Relaxed structures: Pmc21 InGaN2(010) [wurtzite (10-10)] on Pna21 CdP2(100)

3 cells of InGaN2(010) on 2 of CdP2(100), with [001] along [010]; the film is strained by +3.2% and −0.9% in the plane and −0.9% along its normal. The learned potential PET-MAD placed the film on the substrate, for up to three pairs of terminations. DFT then relaxed up to 6 Å on each side of the interface, with the rest of the substrate held and the rest of the film rigid, and the same atoms of each slab alone.

The interface (16 Cd, 24 Ga, 24 In, 48 N and 32 P atoms), relaxed in r2SCAN+rVV10:
144
Lattice="0 5.4024 0 -10.3401 0 0 0 0 56" pbc="T T F"
P -5.818 2.498 7.619
P -0.648 2.498 7.619
Cd -7.545 0.645 7.904
Cd -2.375 0.645 7.904
P -6.929 3.843 8.911
P -1.759 3.843 8.911
P -9.63 1.497 9.063
P -4.46 1.497 9.063
P -8.552 3.017 10.169
P -3.382 3.017 10.169
Cd -10.326 4.845 10.51
Cd -5.156 4.845 10.51
Cd -7.752 2.16 12.403
Cd -2.582 2.16 12.403
P -5.965 0.318 12.738
P -0.795 0.318 12.738
P -6.983 4.176 13.862
P -1.813 4.176 13.862
P -9.568 1.226 13.986
P -4.398 1.226 13.986
P -8.55 5.085 15.11
P -3.38 5.085 15.11
Cd -10.337 3.242 15.445
Cd -5.167 3.242 15.445
Cd -7.752 0.541 17.363
Cd -2.582 0.541 17.363
P -5.965 2.384 17.698
P -0.795 2.384 17.698
P -6.983 3.927 18.821
P -1.813 3.927 18.821
P -9.568 1.475 18.946
P -4.398 1.475 18.946
P -8.55 3.019 20.069
P -3.38 3.019 20.069
Cd -10.337 4.861 20.404
Cd -5.167 4.861 20.404
Cd -2.545 2.147 22.284
Cd -7.781 2.165 22.349
P -6.06 0.257 22.625
P -0.77 0.306 22.674
P -4.452 1.258 23.752
P -1.862 4.192 23.774
P -6.937 4.104 23.857
P -9.553 1.183 23.956
P -3.368 5.279 24.97
P -8.58 4.976 25.058
Cd -4.986 3.22 25.356
Cd -0.151 3.155 25.38
In -7.738 0.56 27.304
In -4.241 0.537 27.423
N -4.336 2.661 27.437
N -0.802 2.673 27.449
N -7.723 2.663 27.458
In -0.822 0.569 27.567
Ga -2.581 3.191 28.235
Ga -9.369 3.194 28.312
Ga -6.065 3.19 28.294
N -6.007 5.154 28.321
N -9.428 5.141 28.41
N -2.546 5.122 28.416
N -2.56 2.434 30.047
Ga -6.012 0.513 30.138
N -9.456 2.443 30.117
N -6.001 2.45 30.106
Ga -9.43 0.508 30.198
Ga -2.564 0.497 30.21
N -7.713 5.355 31.03
N -4.291 5.357 31.026
N -0.833 5.36 31.042
In -7.724 3.182 31.117
In -4.275 3.182 31.101
In -0.847 3.186 31.101
In -7.728 0.487 33.135
In -4.281 0.487 33.135
In -0.834 0.487 33.135
N -7.727 2.661 33.209
N -4.281 2.661 33.209
N -0.834 2.661 33.209
Ga -9.451 3.202 34.084
Ga -6.004 3.202 34.084
Ga -2.558 3.202 34.084
N -9.451 5.145 34.165
N -6.004 5.145 34.165
N -2.558 5.145 34.165
N -9.451 2.445 35.871
N -6.004 2.445 35.871
N -2.558 2.445 35.871
Ga -9.451 0.502 35.952
Ga -6.005 0.502 35.952
Ga -2.558 0.502 35.952
N -7.728 5.362 36.827
N -4.281 5.362 36.827
N -0.834 5.362 36.827
In -7.728 3.189 36.902
In -4.281 3.189 36.902
In -0.834 3.189 36.902
In -7.728 0.487 38.929
In -4.281 0.487 38.929
In -0.834 0.487 38.929
N -7.727 2.661 39.003
N -4.281 2.661 39.003
N -0.834 2.661 39.003
Ga -9.451 3.202 39.878
Ga -6.004 3.202 39.878
Ga -2.558 3.202 39.878
N -9.451 5.145 39.959
N -6.004 5.145 39.959
N -2.558 5.145 39.959
Ga -9.451 0.502 41.746
Ga -6.005 0.502 41.746
Ga -2.558 0.502 41.746
N -9.451 2.445 41.665
N -6.004 2.445 41.665
N -2.558 2.445 41.665
N -7.728 5.362 42.621
N -4.281 5.362 42.621
N -0.834 5.362 42.621
In -7.728 3.189 42.695
In -4.281 3.189 42.695
In -0.834 3.189 42.695
In -7.727 0.472 44.732
In -4.28 0.472 44.732
In -0.834 0.472 44.732
N -7.728 2.649 44.791
N -4.281 2.649 44.791
N -0.834 2.649 44.791
Ga -9.451 3.209 45.606
Ga -6.005 3.209 45.606
Ga -2.558 3.209 45.606
N -9.451 5.14 45.751
N -6.005 5.14 45.751
N -2.558 5.14 45.751
N -9.452 2.435 47.437
N -6.005 2.435 47.437
N -2.559 2.435 47.437
Ga -9.45 0.493 47.612
Ga -6.003 0.493 47.612
Ga -2.556 0.493 47.612
In -7.728 3.367 48.213
In -4.282 3.367 48.213
In -0.835 3.367 48.213
N -7.727 0.004 48.404
N -4.28 0.004 48.404
N -0.833 0.004 48.404

The strained slab of Pmc21 InGaN2(010) [wurtzite (10-10)] alone (24 Ga, 24 In and 48 N atoms), relaxed in r2SCAN+rVV10:
96
Lattice="0 5.4024 0 -10.3401 0 0 0 0 34.56" pbc="T T F"
N -7.734 2.686 6.811
N -4.287 2.686 6.811
N -0.84 2.686 6.811
In -7.734 0.635 6.947
In -4.287 0.635 6.947
In -0.841 0.635 6.947
Ga -9.457 3.18 7.583
Ga -6.011 3.18 7.583
Ga -2.564 3.18 7.583
N -9.457 5.124 7.75
N -6.011 5.124 7.75
N -2.564 5.124 7.75
N -9.457 2.434 9.448
N -6.01 2.434 9.448
N -2.564 2.434 9.448
Ga -9.457 0.502 9.573
Ga -6.011 0.502 9.573
Ga -2.564 0.502 9.573
N -7.734 5.343 10.399
N -4.287 5.343 10.399
N -0.841 5.343 10.399
In -7.734 3.166 10.457
In -4.287 3.166 10.457
In -0.84 3.166 10.457
In -7.736 0.48 12.499
In -4.289 0.48 12.499
In -0.842 0.48 12.499
N -7.735 2.653 12.573
N -4.288 2.653 12.573
N -0.842 2.653 12.573
Ga -9.459 3.195 13.448
Ga -6.012 3.195 13.448
Ga -2.565 3.195 13.448
N -9.459 5.138 13.529
N -6.012 5.138 13.529
N -2.566 5.138 13.529
N -9.459 2.438 15.235
N -6.012 2.438 15.235
N -2.565 2.438 15.235
Ga -9.459 0.494 15.316
Ga -6.012 0.494 15.316
Ga -2.566 0.494 15.316
N -7.735 5.354 16.191
N -4.289 5.354 16.191
N -0.842 5.354 16.191
In -7.736 3.182 16.266
In -4.289 3.182 16.266
In -0.842 3.182 16.266
In -7.736 0.48 18.293
In -4.289 0.48 18.293
In -0.842 0.48 18.293
N -7.735 2.653 18.367
N -4.288 2.653 18.367
N -0.842 2.653 18.367
Ga -9.459 3.195 19.242
Ga -6.012 3.195 19.242
Ga -2.565 3.195 19.242
N -9.459 5.138 19.323
N -6.012 5.138 19.323
N -2.566 5.138 19.323
N -9.459 2.438 21.029
N -6.012 2.438 21.029
N -2.565 2.438 21.029
Ga -9.459 0.494 21.11
Ga -6.012 0.494 21.11
Ga -2.566 0.494 21.11
N -7.735 5.354 21.985
N -4.289 5.354 21.985
N -0.842 5.354 21.985
In -7.736 3.182 22.059
In -4.289 3.182 22.059
In -0.842 3.182 22.059
In -7.735 0.465 24.096
In -4.288 0.465 24.096
In -0.842 0.465 24.096
N -7.735 2.642 24.155
N -4.289 2.642 24.155
N -0.842 2.642 24.155
Ga -9.459 3.202 24.97
Ga -6.012 3.202 24.97
Ga -2.566 3.202 24.97
N -9.459 5.133 25.115
N -6.013 5.133 25.115
N -2.566 5.133 25.115
N -9.46 2.428 26.802
N -6.013 2.428 26.802
N -2.567 2.428 26.802
Ga -9.457 0.486 26.976
Ga -6.011 0.486 26.976
Ga -2.564 0.486 26.976
In -7.736 3.359 27.578
In -4.29 3.359 27.578
In -0.843 3.359 27.578
N -7.735 5.399 27.768
N -4.288 5.399 27.768
N -0.841 5.399 27.768

The interface (16 Cd, 24 Ga, 24 In, 48 N and 32 P atoms), relaxed in r2SCAN+rVV10:
144
Lattice="0 5.4024 0 -10.3401 0 0 0 0 56" pbc="T T F"
P -5.818 2.498 7.54
P -0.648 2.498 7.54
Cd -7.545 0.645 7.825
Cd -2.375 0.645 7.825
P -6.929 3.843 8.832
P -1.759 3.843 8.832
P -9.63 1.497 8.985
P -4.46 1.497 8.985
P -8.552 3.017 10.091
P -3.382 3.017 10.091
Cd -10.326 4.845 10.431
Cd -5.156 4.845 10.431
Cd -7.752 2.16 12.324
Cd -2.582 2.16 12.324
P -5.965 0.318 12.659
P -0.795 0.318 12.659
P -6.983 4.176 13.783
P -1.813 4.176 13.783
P -9.568 1.226 13.907
P -4.398 1.226 13.907
P -8.55 5.085 15.031
P -3.38 5.085 15.031
Cd -10.337 3.242 15.366
Cd -5.167 3.242 15.366
Cd -7.752 0.541 17.284
Cd -2.582 0.541 17.284
P -5.965 2.384 17.619
P -0.795 2.384 17.619
P -6.983 3.927 18.742
P -1.813 3.927 18.742
P -9.568 1.475 18.867
P -4.398 1.475 18.867
P -8.55 3.019 19.99
P -3.38 3.019 19.99
Cd -10.337 4.861 20.326
Cd -5.167 4.861 20.326
Cd -7.766 2.141 22.211
Cd -2.528 2.199 22.27
P -6.022 0.286 22.498
P -0.75 0.315 22.652
P -6.973 4.138 23.644
P -4.434 1.203 23.704
P -1.842 4.228 23.813
P -9.474 1.208 23.863
P -3.556 5.098 24.929
P -8.383 5.087 25.018
Cd -5.233 3.07 25.244
Cd -10.285 3.236 25.191
N -7.189 2.58 27.044
Ga -7.305 0.703 27.114
N -3.876 2.551 27.134
Ga -3.767 0.675 27.154
N -0.338 2.568 27.255
Ga -0.347 0.737 27.529
N -5.553 0.055 27.928
N -8.978 0.077 28.096
N -2.065 0.07 28.054
In -8.87 3.314 28.107
In -2.149 3.311 28.061
In -5.557 3.297 28.188
In -5.534 0.609 30.083
In -8.958 0.631 30.207
In -2.098 0.627 30.185
N -8.96 2.795 30.235
N -2.089 2.794 30.209
N -5.532 2.77 30.274
Ga -7.249 3.322 31.107
Ga -3.801 3.318 31.095
Ga -0.361 3.322 31.079
N -7.227 5.266 31.168
N -3.827 5.266 31.157
N -0.362 5.267 31.174
N -7.251 2.564 32.877
N -3.805 2.564 32.877
N -0.358 2.564 32.877
Ga -7.251 0.621 32.958
Ga -3.805 0.621 32.958
Ga -0.358 0.621 32.958
N -8.974 0.078 33.833
N -5.528 0.078 33.833
N -2.081 0.078 33.833
In -8.975 3.308 33.908
In -5.528 3.308 33.908
In -2.081 3.308 33.908
In -8.975 0.606 35.935
In -5.528 0.606 35.935
In -2.081 0.606 35.935
N -8.974 2.78 36.009
N -5.527 2.78 36.009
N -2.081 2.78 36.009
Ga -7.251 3.321 36.884
Ga -3.805 3.321 36.884
Ga -0.358 3.321 36.884
N -7.251 5.264 36.965
N -3.805 5.264 36.965
N -0.358 5.264 36.965
N -7.251 2.564 38.671
N -3.805 2.564 38.671
N -0.358 2.564 38.671
Ga -7.251 0.621 38.752
Ga -3.805 0.621 38.752
Ga -0.358 0.621 38.752
N -8.974 0.078 39.627
N -5.528 0.078 39.627
N -2.081 0.078 39.627
In -8.975 3.308 39.701
In -5.528 3.308 39.701
In -2.081 3.308 39.701
In -8.975 0.606 41.728
In -5.528 0.606 41.728
In -2.081 0.606 41.728
N -8.974 2.78 41.803
N -5.527 2.78 41.803
N -2.081 2.78 41.803
Ga -7.251 3.321 42.678
Ga -3.805 3.321 42.678
Ga -0.358 3.321 42.678
N -7.251 5.264 42.759
N -3.805 5.264 42.759
N -0.358 5.264 42.759
N -7.253 2.557 44.467
N -3.806 2.557 44.467
N -0.36 2.557 44.467
Ga -7.252 0.608 44.558
Ga -3.805 0.608 44.558
Ga -0.358 0.608 44.558
N -8.975 0.093 45.42
N -5.528 0.093 45.42
N -2.081 0.093 45.42
In -8.976 3.334 45.444
In -5.53 3.334 45.444
In -2.083 3.334 45.444
In -8.974 0.582 47.594
In -5.527 0.582 47.594
In -2.081 0.582 47.594
N -8.976 2.734 47.608
N -5.529 2.734 47.608
N -2.082 2.734 47.608
Ga -7.253 3.468 48.152
Ga -3.806 3.468 48.152
Ga -0.359 3.468 48.152
N -7.252 5.244 48.481
N -3.805 5.244 48.481
N -0.358 5.244 48.481

The strained slab of Pmc21 InGaN2(010) [wurtzite (10-10)] alone (24 Ga, 24 In and 48 N atoms), relaxed in r2SCAN+rVV10:
96
Lattice="0 5.4024 0 -10.3401 0 0 0 0 34.56" pbc="T T F"
N -7.236 2.534 6.611
N -3.789 2.535 6.611
N -0.343 2.534 6.611
Ga -7.236 0.761 6.952
Ga -3.789 0.762 6.952
Ga -0.343 0.761 6.952
N -8.96 0.024 7.501
N -5.513 0.024 7.501
N -2.066 0.024 7.501
In -8.959 3.277 7.496
In -5.513 3.277 7.496
In -2.066 3.277 7.496
In -8.96 0.615 9.656
In -5.513 0.616 9.656
In -2.067 0.615 9.656
N -8.96 2.774 9.681
N -5.513 2.775 9.681
N -2.066 2.775 9.681
Ga -7.237 3.294 10.538
Ga -3.79 3.294 10.538
Ga -0.343 3.294 10.538
N -7.237 5.244 10.633
N -3.79 5.244 10.633
N -0.343 5.244 10.633
N -7.237 2.549 12.339
N -3.79 2.549 12.339
N -0.344 2.549 12.339
Ga -7.237 0.606 12.419
Ga -3.79 0.606 12.419
Ga -0.344 0.606 12.419
N -8.96 0.064 13.294
N -5.513 0.064 13.294
N -2.067 0.064 13.294
In -8.96 3.293 13.369
In -5.513 3.293 13.369
In -2.067 3.293 13.369
In -8.96 0.592 15.396
In -5.513 0.592 15.396
In -2.067 0.592 15.396
N -8.96 2.765 15.471
N -5.513 2.765 15.471
N -2.067 2.765 15.471
Ga -7.237 3.307 16.345
Ga -3.79 3.307 16.345
Ga -0.343 3.307 16.345
N -7.237 5.25 16.427
N -3.79 5.25 16.427
N -0.344 5.25 16.427
N -7.237 2.549 18.133
N -3.79 2.549 18.133
N -0.344 2.549 18.133
Ga -7.237 0.606 18.213
Ga -3.79 0.606 18.213
Ga -0.344 0.606 18.213
N -8.96 0.064 19.088
N -5.513 0.064 19.088
N -2.067 0.064 19.088
In -8.96 3.293 19.163
In -5.513 3.293 19.163
In -2.067 3.293 19.163
In -8.96 0.592 21.19
In -5.513 0.592 21.19
In -2.067 0.592 21.19
N -8.96 2.765 21.264
N -5.513 2.765 21.264
N -2.067 2.765 21.264
Ga -7.237 3.307 22.139
Ga -3.79 3.307 22.139
Ga -0.343 3.307 22.139
N -7.237 5.25 22.22
N -3.79 5.25 22.22
N -0.344 5.25 22.22
N -7.239 2.543 23.928
N -3.792 2.543 23.928
N -0.345 2.543 23.928
Ga -7.237 0.594 24.02
Ga -3.791 0.594 24.02
Ga -0.344 0.594 24.02
N -8.96 0.079 24.881
N -5.514 0.079 24.881
N -2.067 0.079 24.881
In -8.962 3.319 24.905
In -5.515 3.319 24.905
In -2.069 3.319 24.905
In -8.96 0.568 27.055
In -5.513 0.568 27.055
In -2.066 0.568 27.055
N -8.961 2.72 27.07
N -5.515 2.72 27.07
N -2.068 2.72 27.07
Ga -7.238 3.454 27.614
Ga -3.792 3.454 27.614
Ga -0.345 3.454 27.614
N -7.237 5.23 27.943
N -3.791 5.23 27.943
N -0.344 5.23 27.943
